Relaxed structures from a DFT study of interstitial C inside the layer in free-standing monolayer 2H-WSe2

They can include metastable forms and reference structures, such as a clean host or a free molecule. Learned potentials proposed many of the starting structures, and made any amorphous part.

A slab (CSe72W36, charge -1, net moment 1 μB), relaxed in r2SCAN+rVV10:
109
Lattice="19.7951 0 0 -9.8975 17.143 0 0 0 19" pbc="T T F"
Se 3.297 1.925 7.845
Se 6.6 1.903 7.832
Se 9.897 1.906 7.835
Se 13.194 1.903 7.832
Se 16.499 1.925 7.845
Se 0.001 1.965 7.759
Se -1.653 4.778 7.836
Se 1.654 4.779 7.837
Se 4.952 4.766 7.833
Se 8.249 4.76 7.836
Se 11.546 4.76 7.835
Se 14.844 4.766 7.833
Se -3.294 7.618 7.83
Se 0 7.624 7.834
Se 3.295 7.618 7.829
Se 6.599 7.615 7.838
Se 9.898 7.613 7.831
Se 13.197 7.615 7.838
Se -4.94 10.465 7.839
Se -1.646 10.474 7.832
Se 1.647 10.474 7.832
Se 4.941 10.464 7.839
Se 8.236 10.466 7.837
Se 11.561 10.466 7.837
Se -6.545 13.3 7.769
Se -3.283 13.332 7.841
Se 0 13.325 7.824
Se 3.283 13.332 7.841
Se 6.546 13.299 7.769
Se 9.898 13.275 7.842
Se -8.199 16.225 7.835
Se -4.933 16.183 7.839
Se -1.644 16.19 7.831
Se 1.644 16.19 7.831
Se 4.933 16.184 7.838
Se 8.2 16.225 7.834
W 3.337 0.018 9.5
W 6.613 -0.001 9.498
W 13.184 -0.001 9.498
W 16.459 0.018 9.499
W 0 0.172 9.5
W -1.608 2.87 9.5
W 1.609 2.87 9.5
W 4.964 2.868 9.499
W 8.244 2.854 9.498
W 11.551 2.854 9.498
W 14.832 2.867 9.499
W -3.304 5.722 9.499
W 0.001 5.724 9.499
W 3.306 5.723 9.499
W 6.599 5.71 9.499
W 9.898 5.714 9.499
W 13.197 5.71 9.499
W -4.936 8.561 9.499
W -1.653 8.572 9.498
W 1.653 8.572 9.498
W 4.937 8.561 9.499
W 8.254 8.563 9.499
W 11.542 8.563 9.5
W -6.581 11.441 9.5
W -3.29 11.421 9.498
W 0 11.429 9.497
W 3.291 11.421 9.498
W 6.583 11.44 9.499
W 9.898 11.376 9.5
W -8.101 14.21 9.5
W 8.101 14.21 9.5
W -4.958 14.262 9.499
W -1.626 14.287 9.497
W 1.626 14.287 9.497
W 4.958 14.263 9.498
C 9.897 15.244 9.5
W 0 17.141 9.497
Se 3.297 1.926 11.154
Se 6.601 1.902 11.164
Se 9.898 1.905 11.16
Se 13.194 1.902 11.164
Se 16.498 1.925 11.153
Se 0 1.966 11.241
Se -1.653 4.779 11.162
Se 1.655 4.78 11.162
Se 4.952 4.766 11.165
Se 8.249 4.759 11.162
Se 11.547 4.759 11.161
Se 14.844 4.765 11.164
Se -3.294 7.618 11.168
Se 0 7.625 11.163
Se 3.295 7.619 11.168
Se 6.598 7.615 11.16
Se 9.898 7.612 11.167
Se 13.198 7.615 11.16
Se -4.938 10.465 11.159
Se -1.645 10.474 11.164
Se 1.646 10.475 11.164
Se 4.94 10.465 11.158
Se 8.235 10.465 11.163
Se 11.562 10.465 11.163
Se -6.544 13.3 11.23
Se -3.281 13.332 11.156
Se 0 13.325 11.17
Se 3.282 13.332 11.154
Se 6.544 13.299 11.229
Se 9.898 13.275 11.158
Se -8.198 16.225 11.166
Se -4.931 16.183 11.158
Se -1.643 16.19 11.164
Se 1.644 16.19 11.164
Se 4.932 16.184 11.158
Se 8.199 16.225 11.166

A slab (CSe72W36, charge -2, net moment 2 μB), relaxed in r2SCAN+rVV10:
109
Lattice="19.7951 0 0 -9.8975 17.143 0 0 0 19" pbc="T T F"
Se 0.053 1.937 7.833
Se 3.317 1.896 7.845
Se 6.602 1.908 7.838
Se 9.896 1.908 7.839
Se 13.181 1.896 7.845
Se 16.445 1.937 7.833
Se -1.649 4.816 7.754
Se 1.649 4.785 7.846
Se 4.955 4.767 7.823
Se 8.249 4.766 7.839
Se 11.543 4.767 7.824
Se 14.849 4.785 7.846
Se -3.306 7.635 7.844
Se 0.008 7.635 7.843
Se 3.302 7.623 7.838
Se 6.601 7.62 7.839
Se 9.897 7.62 7.839
Se 13.195 7.623 7.839
Se -4.941 10.482 7.822
Se -1.649 10.482 7.836
Se 1.644 10.482 7.822
Se 4.949 10.476 7.839
Se 8.249 10.473 7.824
Se 11.548 10.476 7.839
Se -6.59 13.322 7.843
Se -3.295 13.334 7.836
Se -0.002 13.334 7.836
Se 3.292 13.322 7.843
Se 6.581 13.327 7.845
Se 9.917 13.327 7.845
Se 8.249 16.133 7.833
Se -8.202 16.167 7.755
Se -4.932 16.192 7.843
Se -1.649 16.186 7.822
Se 1.635 16.192 7.843
Se 4.904 16.167 7.755
C 18.146 0.955 9.5
W 1.689 2.882 9.5
W 4.961 2.879 9.5
W 8.249 2.859 9.5
W 11.537 2.879 9.5
W 14.809 2.881 9.5
W -1.649 3.028 9.5
W -3.253 5.716 9.5
W -0.045 5.716 9.5
W 3.323 5.717 9.5
W 6.589 5.711 9.5
W 9.909 5.711 9.5
W 13.174 5.717 9.5
W -4.957 8.599 9.5
W -1.649 8.583 9.5
W 1.66 8.599 9.5
W 4.95 8.573 9.5
W 8.249 8.585 9.5
W 11.548 8.573 9.5
W -6.58 11.41 9.5
W -3.306 11.427 9.5
W 0.009 11.427 9.5
W 3.282 11.41 9.5
W 6.61 11.411 9.5
W 9.887 11.411 9.5
W 8.249 14.243 9.5
W -8.225 14.326 9.5
W -4.94 14.283 9.5
W -1.649 14.297 9.5
W 1.642 14.283 9.5
W 4.928 14.326 9.5
W -9.751 17.062 9.5
W -6.619 17.108 9.5
W -3.272 17.14 9.499
W -0.025 17.14 9.5
W 3.322 17.107 9.5
W 6.454 17.062 9.5
Se 0.053 1.937 11.167
Se 3.317 1.896 11.154
Se 6.602 1.908 11.161
Se 9.896 1.908 11.161
Se 13.181 1.896 11.155
Se 16.445 1.937 11.167
Se -1.649 4.816 11.246
Se 1.649 4.785 11.154
Se 4.955 4.767 11.176
Se 8.249 4.766 11.16
Se 11.543 4.767 11.176
Se 14.849 4.785 11.154
Se -3.306 7.635 11.156
Se 0.008 7.635 11.156
Se 3.302 7.623 11.161
Se 6.601 7.62 11.16
Se 9.897 7.62 11.161
Se 13.195 7.623 11.161
Se -4.941 10.482 11.177
Se -1.649 10.483 11.163
Se 1.644 10.482 11.177
Se 4.949 10.476 11.161
Se 8.249 10.473 11.176
Se 11.548 10.476 11.161
Se -6.59 13.322 11.156
Se -3.295 13.334 11.163
Se -0.003 13.334 11.164
Se 3.292 13.322 11.156
Se 6.581 13.326 11.154
Se 9.917 13.327 11.154
Se 8.249 16.133 11.166
Se -8.201 16.167 11.244
Se -4.932 16.192 11.156
Se -1.649 16.186 11.177
Se 1.635 16.192 11.156
Se 4.904 16.167 11.245

A slab (CSe72W36, charge -2), relaxed in r2SCAN+rVV10:
109
Lattice="19.7951 0 0 -9.8975 17.143 0 0 0 19" pbc="T T F"
Se -1.647 4.801 7.725
Se 0.05 1.944 7.832
Se 3.317 1.9 7.848
Se 6.604 1.908 7.833
Se 9.891 1.908 7.829
Se 13.181 1.9 7.842
Se 16.451 1.944 7.827
Se 4.957 4.758 7.823
Se 8.248 4.762 7.835
Se 11.541 4.759 7.82
Se -3.299 7.638 7.835
Se 0.003 7.638 7.836
Se 3.301 7.62 7.84
Se 6.601 7.615 7.839
Se 9.897 7.616 7.838
Se 13.197 7.622 7.838
Se -4.938 10.473 7.825
Se -1.649 10.479 7.833
Se 1.64 10.472 7.824
Se 4.953 10.475 7.84
Se 8.25 10.466 7.821
Se 11.546 10.477 7.842
Se -6.59 13.322 7.846
Se -3.295 13.332 7.836
Se -0.004 13.332 7.834
Se 3.293 13.32 7.84
Se 6.589 13.325 7.83
Se 9.911 13.326 7.833
Se 8.25 16.135 7.836
Se -8.201 16.157 7.763
Se -4.931 16.196 7.849
Se -1.65 16.179 7.814
Se 1.632 16.196 7.843
Se 4.905 16.156 7.757
Se 1.637 4.795 7.862
Se 14.862 4.796 7.857
W 6.641 0.003 9.5
W 9.857 0.003 9.496
C 18.145 0.964 9.497
W 1.682 2.877 9.502
W 4.969 2.868 9.501
W 8.249 2.855 9.498
W 11.529 2.867 9.496
W 14.817 2.876 9.495
W -1.649 3.036 9.499
W -3.206 5.723 9.499
W -0.09 5.724 9.502
W 3.339 5.718 9.502
W 6.591 5.702 9.5
W 9.907 5.702 9.498
W 13.16 5.719 9.498
W -4.951 8.585 9.5
W -1.648 8.58 9.501
W 1.654 8.585 9.501
W 4.95 8.568 9.499
W 8.249 8.576 9.498
W 11.548 8.567 9.499
W -6.574 11.412 9.5
W -3.303 11.424 9.5
W 0.006 11.424 9.499
W 3.277 11.412 9.497
W 6.621 11.423 9.496
W 9.877 11.423 9.498
W 8.249 14.232 9.496
W -8.239 14.303 9.499
W -4.94 14.281 9.5
W -1.648 14.293 9.498
W 1.643 14.281 9.495
W 4.941 14.303 9.494
W -9.751 17.07 9.499
W -6.623 17.115 9.501
W 3.326 17.114 9.493
W 6.452 17.069 9.495
Se 13.181 1.898 11.147
Se 1.637 4.795 11.142
Se 14.86 4.794 11.138
Se 3.294 13.322 11.149
Se 1.634 16.196 11.146
Se 0.047 1.943 11.169
Se 3.318 1.899 11.155
Se 6.607 1.907 11.167
Se 9.894 1.907 11.164
Se 16.448 1.942 11.165
Se 4.959 4.758 11.179
Se 8.25 4.761 11.163
Se 11.541 4.757 11.174
Se -3.3 7.637 11.165
Se 0.003 7.639 11.167
Se 3.302 7.622 11.161
Se 6.602 7.616 11.159
Se 9.897 7.615 11.158
Se 13.196 7.621 11.16
Se -4.938 10.473 11.175
Se -1.648 10.48 11.167
Se 1.642 10.475 11.173
Se 4.953 10.477 11.154
Se 8.249 10.467 11.174
Se 11.545 10.476 11.156
Se -6.591 13.322 11.154
Se -3.293 13.333 11.163
Se -0.001 13.334 11.161
Se 6.587 13.326 11.16
Se 9.908 13.326 11.163
Se 8.247 16.134 11.156
Se -8.203 16.156 11.237
Se -4.93 16.196 11.152
Se -1.647 16.179 11.181
Se 4.904 16.156 11.231
Se -1.649 4.799 11.275

A slab (CSe72W36), relaxed in r2SCAN+rVV10:
109
Lattice="19.7951 0 0 -9.8975 17.143 0 0 0 19" pbc="T T F"
Se 7.736 16.487 7.277
Se 0.003 1.837 8.313
Se 3.294 1.89 8.314
Se 6.592 1.902 8.303
Se 9.891 1.906 8.294
Se 13.19 1.909 8.273
Se 16.495 1.989 8.265
Se 1.651 4.744 8.299
Se -1.635 4.779 8.275
Se 4.949 4.756 8.301
Se 8.246 4.763 8.3
Se 11.543 4.767 8.294
Se 14.842 4.79 8.276
Se -3.299 7.63 8.291
Se 0.006 7.62 8.293
Se 3.304 7.616 8.296
Se 6.604 7.622 8.301
Se 9.897 7.626 8.304
Se 13.192 7.63 8.299
Se -4.954 10.483 8.305
Se -1.652 10.478 8.295
Se 1.652 10.471 8.292
Se 4.965 10.484 8.299
Se 8.259 10.488 8.314
Se 11.542 10.491 8.315
Se -6.609 13.34 8.325
Se -3.308 13.335 8.305
Se -0.008 13.328 8.291
Se 3.292 13.313 8.274
Se 6.659 13.365 8.313
Se 9.888 13.368 8.344
Se 4.877 16.15 8.265
Se -8.283 16.181 8.343
Se -4.964 16.188 8.315
Se -1.661 16.19 8.299
Se 1.624 16.181 8.276
C 8.44 16.079 8.925
W 6.706 17.082 9.81
W -1.63 2.872 9.932
W 14.838 2.883 9.936
W -3.295 5.718 9.948
W 1.649 14.281 9.947
W 4.946 14.261 9.932
W 3.273 17.137 9.936
W 6.595 -0.001 9.97
W 1.645 2.846 9.974
W 4.947 2.854 9.972
W 8.246 2.857 9.964
W 11.549 2.856 9.953
W 0.003 5.714 9.956
W 3.298 5.711 9.962
W 6.598 5.715 9.965
W 9.897 5.716 9.964
W 13.197 5.718 9.957
W -4.948 8.573 9.963
W -1.646 8.572 9.958
W 1.653 8.57 9.959
W 4.951 8.574 9.962
W 8.249 8.575 9.971
W 11.546 8.575 9.971
W -6.597 11.43 9.981
W -3.297 11.428 9.967
W 0.002 11.425 9.958
W 3.301 11.427 9.956
W 6.606 11.439 9.973
W 9.899 11.436 9.991
W -8.242 14.283 10.013
W -4.949 14.284 9.981
W -1.651 14.285 9.963
W 8.273 14.319 10.037
W -6.605 17.138 9.991
W -0.003 17.141 9.957
W 9.881 17.104 10.037
Se 16.505 1.858 11.525
Se 4.995 16.206 11.524
Se -0.015 1.923 11.643
Se 3.297 1.909 11.643
Se 6.6 1.905 11.634
Se 9.903 1.904 11.622
Se 13.211 1.896 11.605
Se -1.651 4.761 11.615
Se 1.648 4.763 11.627
Se 4.948 4.764 11.63
Se 8.248 4.762 11.629
Se 11.551 4.758 11.622
Se 14.854 4.764 11.615
Se -3.294 7.616 11.62
Se 0.003 7.617 11.623
Se 3.301 7.618 11.625
Se 6.596 7.619 11.63
Se 9.898 7.617 11.634
Se 13.199 7.617 11.629
Se -4.941 10.471 11.636
Se -1.644 10.473 11.627
Se 1.653 10.475 11.623
Se 4.947 10.478 11.626
Se 8.243 10.476 11.643
Se 11.551 10.471 11.646
Se -3.29 13.33 11.636
Se 0.006 13.331 11.62
Se 3.3 13.336 11.615
Se 6.574 13.337 11.643
Se -4.942 16.19 11.645
Se -1.646 16.19 11.628
Se 1.652 16.184 11.615
Se -6.582 13.324 11.659
Se 9.911 13.322 11.686
Se -8.231 16.185 11.686
Se 8.214 16.21 11.723

A slab (CSe72W36), relaxed in HSE06:
109
Lattice="19.7233 0 0 -9.8616 17.0809 0 0 0 19" pbc="T T F"
Se 7.687 16.438 7.289
Se 0.004 1.831 8.316
Se 3.284 1.882 8.32
Se 6.569 1.894 8.311
Se 9.854 1.899 8.3
Se 13.141 1.903 8.276
Se 16.436 1.985 8.267
Se 1.646 4.727 8.304
Se 4.932 4.738 8.308
Se 8.217 4.746 8.306
Se -1.628 4.763 8.279
Se 11.501 4.751 8.3
Se 14.787 4.772 8.281
Se -3.287 7.602 8.297
Se 0.006 7.593 8.297
Se 3.293 7.588 8.301
Se 6.581 7.594 8.307
Se 9.862 7.599 8.311
Se 13.144 7.603 8.306
Se -4.936 10.445 8.314
Se -1.646 10.44 8.302
Se 1.645 10.433 8.297
Se 4.948 10.445 8.304
Se 8.231 10.449 8.32
Se 11.502 10.453 8.324
Se -6.583 13.29 8.334
Se -3.296 13.286 8.313
Se -0.009 13.28 8.297
Se 3.279 13.263 8.279
Se 6.635 13.315 8.316
Se 9.857 13.317 8.35
Se -8.248 16.12 8.349
Se -4.946 16.128 8.324
Se -1.656 16.131 8.306
Se 1.617 16.123 8.281
Se 4.856 16.088 8.268
C 8.409 16.022 8.918
W 6.675 17.023 9.813
W -1.626 2.862 9.932
W 14.785 2.869 9.935
W -3.283 5.697 9.949
W 1.643 14.229 9.949
W 4.927 14.21 9.932
W 3.264 17.076 9.936
W 6.571 -0.001 9.975
W 1.64 2.834 9.975
W 4.929 2.844 9.975
W 8.217 2.846 9.967
W 11.508 2.846 9.954
W 0.003 5.694 9.957
W 3.287 5.69 9.964
W 6.575 5.693 9.968
W 9.862 5.695 9.967
W 13.149 5.698 9.959
W -4.93 8.542 9.967
W -1.639 8.541 9.96
W 1.648 8.538 9.96
W 4.934 8.542 9.964
W 8.22 8.544 9.975
W 11.505 8.544 9.975
W -6.572 11.388 9.987
W -3.285 11.386 9.972
W 0.002 11.383 9.96
W 3.289 11.385 9.957
W 6.584 11.397 9.974
W 9.863 11.394 9.995
W -8.21 14.23 10.017
W -4.93 14.232 9.987
W -1.644 14.233 9.967
W 8.245 14.268 10.033
W 9.845 17.041 10.034
W -6.58 17.076 9.995
W -0.003 17.078 9.959
Se 16.446 1.853 11.523
Se 4.975 16.146 11.523
Se -0.017 1.915 11.638
Se 3.285 1.903 11.642
Se 6.577 1.899 11.634
Se 9.868 1.897 11.621
Se 13.163 1.889 11.602
Se -1.644 4.743 11.612
Se 1.642 4.744 11.624
Se 4.93 4.747 11.629
Se 8.219 4.744 11.629
Se 11.509 4.74 11.621
Se 14.8 4.744 11.612
Se -3.281 7.587 11.619
Se 0.004 7.589 11.621
Se 3.289 7.591 11.623
Se 6.572 7.592 11.629
Se 9.862 7.589 11.634
Se 13.152 7.588 11.629
Se -4.922 10.431 11.637
Se -1.636 10.434 11.626
Se 1.648 10.436 11.621
Se 4.93 10.441 11.624
Se 8.213 10.438 11.642
Se 11.509 10.433 11.647
Se -3.277 13.281 11.637
Se 0.007 13.283 11.619
Se 3.289 13.287 11.612
Se 6.551 13.291 11.638
Se -4.924 16.132 11.647
Se -1.639 16.131 11.629
Se 1.648 16.126 11.612
Se -6.558 13.276 11.661
Se 9.874 13.275 11.684
Se -8.203 16.127 11.685
Se 8.181 16.154 11.711

A slab (CSe72W36, charge +2), relaxed in HSE06:
109
Lattice="19.7233 0 0 -9.8616 17.0809 0 0 0 19" pbc="T T F"
Se -0.003 1.881 7.824
Se 3.304 1.895 7.838
Se 6.586 1.911 7.836
Se 9.858 1.917 7.834
Se 13.128 1.917 7.833
Se 16.406 1.914 7.836
Se -1.644 4.727 7.839
Se 1.646 4.724 7.841
Se 4.938 4.749 7.836
Se 8.221 4.762 7.834
Se 11.499 4.764 7.834
Se 14.784 4.755 7.835
Se -3.275 7.578 7.835
Se 0.006 7.573 7.836
Se 3.287 7.581 7.835
Se 6.575 7.6 7.835
Se 9.863 7.615 7.843
Se 13.154 7.598 7.834
Se -4.898 10.422 7.843
Se -1.625 10.421 7.833
Se 1.641 10.423 7.834
Se 4.918 10.435 7.844
Se 8.206 10.464 7.836
Se 11.532 10.458 7.837
Se -6.421 13.254 7.762
Se -3.22 13.274 7.829
Se 0.007 13.277 7.831
Se 3.236 13.279 7.828
Se 6.456 13.282 7.783
Se -8.156 16.15 7.828
Se -4.88 16.131 7.836
Se -1.627 16.141 7.832
Se 1.623 16.143 7.833
Se 4.869 16.141 7.833
Se 8.127 16.183 7.812
Se 9.873 13.316 7.883
W 6.601 0.01 9.5
W 9.858 0.018 9.5
W 13.115 0.019 9.5
W 16.368 0.016 9.5
W 19.692 0.007 9.5
W 1.638 2.817 9.5
W 18.079 2.824 9.5
W 4.941 2.853 9.5
W 8.221 2.866 9.5
W 11.495 2.868 9.5
W 14.77 2.863 9.5
W 0.001 5.675 9.5
W 3.291 5.684 9.5
W 6.579 5.705 9.5
W 9.86 5.713 9.5
W 13.143 5.707 9.5
W 16.436 5.684 9.5
W -4.917 8.525 9.5
W -1.633 8.526 9.5
W 1.645 8.527 9.5
W 4.928 8.533 9.5
W 8.209 8.568 9.5
W 11.521 8.564 9.5
W -6.532 11.413 9.5
W -3.252 11.38 9.5
W 0.007 11.378 9.5
W 3.268 11.388 9.5
W 6.556 11.425 9.5
W 9.87 11.371 9.5
W -7.931 14.161 9.5
W -4.851 14.221 9.5
W -1.612 14.239 9.5
W 1.624 14.241 9.5
W 4.857 14.236 9.5
W 7.985 14.236 9.5
C 9.909 14.683 9.5
W -6.525 17.077 9.5
Se 9.873 13.316 11.117
Se -0.004 1.881 11.176
Se 3.304 1.895 11.162
Se 6.586 1.911 11.165
Se 9.858 1.917 11.166
Se 13.128 1.917 11.166
Se 16.406 1.914 11.163
Se -1.644 4.727 11.161
Se 1.646 4.724 11.159
Se 4.938 4.749 11.165
Se 8.221 4.762 11.166
Se 11.499 4.764 11.166
Se 14.784 4.755 11.165
Se -3.275 7.578 11.165
Se 0.006 7.572 11.164
Se 3.287 7.581 11.165
Se 6.576 7.6 11.165
Se 9.863 7.615 11.157
Se 13.154 7.598 11.166
Se -4.898 10.422 11.157
Se -1.625 10.42 11.167
Se 1.641 10.423 11.166
Se 4.918 10.435 11.156
Se 8.206 10.465 11.164
Se 11.532 10.458 11.163
Se -6.421 13.254 11.238
Se -3.221 13.274 11.171
Se 0.007 13.277 11.169
Se 3.236 13.279 11.172
Se 6.456 13.282 11.216
Se -8.157 16.15 11.172
Se -4.88 16.131 11.164
Se -1.627 16.141 11.168
Se 1.623 16.143 11.167
Se 4.869 16.141 11.166
Se 8.127 16.183 11.188

A slab (CSe72W36, charge +2), relaxed in HSE06:
109
Lattice="19.7233 0 0 -9.8616 17.0809 0 0 0 19" pbc="T T F"
Se 3.26 1.901 7.836
Se 6.556 1.883 7.843
Se 9.846 1.89 7.834
Se 13.129 1.901 7.834
Se 16.406 1.942 7.834
Se -0.052 2.02 7.773
Se 4.926 4.739 7.834
Se 8.207 4.729 7.834
Se 11.491 4.732 7.834
Se -1.663 4.797 7.828
Se 1.643 4.765 7.844
Se 14.776 4.753 7.832
Se -3.278 7.592 7.831
Se 0.011 7.606 7.833
Se 3.297 7.6 7.835
Se 6.575 7.578 7.835
Se 9.858 7.567 7.835
Se 13.152 7.567 7.832
Se -4.891 10.388 7.828
Se -1.621 10.434 7.833
Se 1.663 10.445 7.836
Se 4.951 10.443 7.84
Se 8.227 10.413 7.837
Se 11.532 10.385 7.835
Se -6.488 13.172 7.772
Se 9.872 13.2 7.821
Se -3.265 13.267 7.844
Se 0.016 13.283 7.835
Se 3.305 13.293 7.84
Se 6.59 13.29 7.823
Se -4.937 16.1 7.836
Se -1.647 16.123 7.834
Se 1.636 16.132 7.835
Se 4.915 16.146 7.837
Se 8.151 16.177 7.82
Se -8.24 16.114 7.883
W 3.307 0.006 9.5
W 13.133 0.006 9.5
W 16.403 0.046 9.5
W -0.098 0.239 9.5
W 4.905 2.842 9.5
W 8.204 2.834 9.5
W 11.487 2.84 9.5
W -1.676 2.913 9.5
W 1.603 2.853 9.5
W 14.767 2.863 9.5
W -0.008 5.715 9.5
W 3.295 5.703 9.5
W 6.569 5.68 9.5
W 9.85 5.675 9.5
W 13.136 5.682 9.5
W 16.421 5.709 9.5
W -1.633 8.542 9.5
W 1.656 8.548 9.5
W 4.943 8.54 9.5
W 8.219 8.518 9.5
W 11.511 8.504 9.5
W 14.803 8.512 9.5
W -6.528 11.32 9.5
W 9.889 11.331 9.5
W -3.268 11.362 9.5
W 0.017 11.387 9.5
W 3.306 11.394 9.5
W 6.598 11.4 9.5
W -8.051 14.023 9.5
W -4.941 14.188 9.5
W -1.627 14.229 9.5
W 1.654 14.238 9.5
W 4.957 14.242 9.5
W 8.211 14.228 9.5
C 10.308 15.433 9.5
W -3.301 17.054 9.5
W -0.011 17.076 9.5
Se -8.24 16.114 11.117
Se 3.26 1.901 11.164
Se 6.556 1.883 11.157
Se 9.846 1.89 11.166
Se 13.129 1.901 11.166
Se 16.406 1.942 11.166
Se -0.052 2.02 11.227
Se 4.926 4.739 11.166
Se 8.207 4.729 11.166
Se 11.491 4.732 11.166
Se -1.663 4.797 11.172
Se 1.643 4.765 11.156
Se 14.776 4.753 11.168
Se -3.278 7.592 11.169
Se 0.011 7.605 11.167
Se 3.297 7.6 11.165
Se 6.575 7.578 11.165
Se 9.858 7.567 11.165
Se 13.152 7.567 11.168
Se -4.891 10.388 11.172
Se -1.621 10.434 11.167
Se 1.663 10.445 11.164
Se 4.951 10.443 11.16
Se 8.227 10.413 11.163
Se 11.532 10.385 11.166
Se -6.488 13.172 11.228
Se 9.872 13.201 11.179
Se -3.265 13.267 11.156
Se 0.016 13.283 11.165
Se 3.305 13.293 11.16
Se 6.59 13.29 11.177
Se -4.937 16.1 11.164
Se -1.647 16.123 11.166
Se 1.636 16.132 11.165
Se 4.915 16.146 11.163
Se 8.151 16.177 11.18

A slab (CSe72W36, charge +1, net moment 1 μB), relaxed in HSE06:
109
Lattice="19.7233 0 0 -9.8616 17.0809 0 0 0 19" pbc="T T F"
Se 3.289 1.916 7.839
Se 6.579 1.9 7.84
Se 9.862 1.897 7.837
Se 13.145 1.9 7.839
Se 16.435 1.916 7.839
Se 0 1.97 7.773
Se 4.934 4.748 7.835
Se 8.218 4.745 7.837
Se 11.507 4.745 7.837
Se 14.79 4.748 7.835
Se -1.65 4.763 7.84
Se 1.651 4.762 7.84
Se -3.281 7.595 7.834
Se 0 7.594 7.835
Se 3.282 7.595 7.834
Se 6.573 7.587 7.835
Se 9.862 7.586 7.839
Se 13.151 7.587 7.835
Se -4.918 10.423 7.84
Se -1.64 10.437 7.835
Se 1.641 10.437 7.835
Se 4.919 10.423 7.84
Se 8.204 10.428 7.839
Se 11.521 10.428 7.84
Se -6.511 13.248 7.773
Se 6.512 13.249 7.773
Se 9.862 13.231 7.85
Se -3.268 13.282 7.84
Se 0 13.278 7.834
Se 3.269 13.282 7.84
Se -4.914 16.124 7.839
Se -1.639 16.132 7.835
Se 1.64 16.132 7.835
Se 4.915 16.124 7.839
Se -8.17 16.159 7.849
Se 8.171 16.159 7.849
W 3.33 0.025 9.5
W 6.584 -0.002 9.5
W 13.141 -0.001 9.5
W 16.394 0.025 9.5
W 0 0.17 9.5
W 8.223 2.85 9.5
W 11.501 2.85 9.5
W -1.624 2.863 9.5
W 1.625 2.862 9.5
W 4.935 2.855 9.5
W 14.789 2.855 9.5
W 0 5.703 9.5
W 3.297 5.705 9.5
W 6.574 5.695 9.5
W 9.862 5.688 9.5
W 13.151 5.694 9.501
W 16.427 5.705 9.5
W -1.639 8.543 9.501
W 1.64 8.543 9.5
W 4.926 8.526 9.5
W 8.213 8.533 9.5
W 11.511 8.533 9.5
W 14.799 8.526 9.501
W 9.862 11.339 9.5
W -6.55 11.395 9.5
W -3.278 11.382 9.501
W 0.001 11.382 9.501
W 3.279 11.382 9.5
W 6.551 11.395 9.5
W -8.07 14.149 9.5
W 8.07 14.149 9.5
W -4.926 14.209 9.5
W -1.628 14.236 9.5
W 1.629 14.236 9.5
W 4.927 14.209 9.5
C 9.862 15.183 9.5
W 0.001 17.079 9.5
Se 3.289 1.916 11.161
Se 6.579 1.9 11.161
Se 9.862 1.897 11.164
Se 13.145 1.9 11.161
Se 16.435 1.916 11.161
Se 0 1.97 11.227
Se 4.934 4.748 11.165
Se 8.218 4.745 11.164
Se 11.507 4.745 11.164
Se 14.79 4.748 11.166
Se -1.65 4.762 11.16
Se 1.651 4.762 11.16
Se -3.281 7.595 11.167
Se 0.001 7.594 11.166
Se 3.282 7.595 11.167
Se 6.573 7.587 11.166
Se 9.862 7.587 11.161
Se 13.151 7.588 11.166
Se -4.918 10.423 11.161
Se -1.64 10.437 11.166
Se 1.642 10.437 11.166
Se 4.92 10.423 11.16
Se 8.203 10.428 11.161
Se 11.521 10.428 11.161
Se -6.512 13.248 11.227
Se 6.513 13.249 11.227
Se 9.862 13.232 11.15
Se -3.268 13.282 11.16
Se 0 13.278 11.167
Se 3.269 13.282 11.16
Se -4.914 16.124 11.161
Se -1.639 16.133 11.166
Se 1.64 16.133 11.166
Se 4.915 16.124 11.161
Se -8.17 16.159 11.151
Se 8.171 16.159 11.151
